Relaxed crystal structures

CsLi(NH2)2 (P6222), relaxed in r2SCAN:
{"group": "P6_222", "cell": {"a": 6.32, "c": 8.298}, "sites": [["Cs", "3c", 0.5, 0, 0], ["Li", "3b", 0, 0, 0.5], ["N", "6i", 0.1439, 0.2878, 0], ["H", "12k", 0.0956, 0.4038, 0.052]]}

CrN (P-6m2), relaxed in r2SCAN:
{"group": "P-6m2", "cell": {"a": 2.745, "c": 2.6}, "sites": [["Cr", "1a", 0, 0, 0], ["N", "1d", "1/3", "2/3", 0.5]]}

CeN (Fm-3m), relaxed in PBEsol:
{"group": "Fm-3m", "cell": {"a": 4.989}, "sites": [["Ce", "4a", 0, 0, 0], ["N", "4b", 0.5, 0.5, 0.5]]}

V2N (Pnnm), relaxed in PBEsol:
{"group": "Pnnm", "cell": {"a": 4.434, "b": 4.911, "c": 2.794}, "sites": [["V", "4g", 0.2436, 0.3413, 0], ["N", "2a", 0, 0, 0]]}
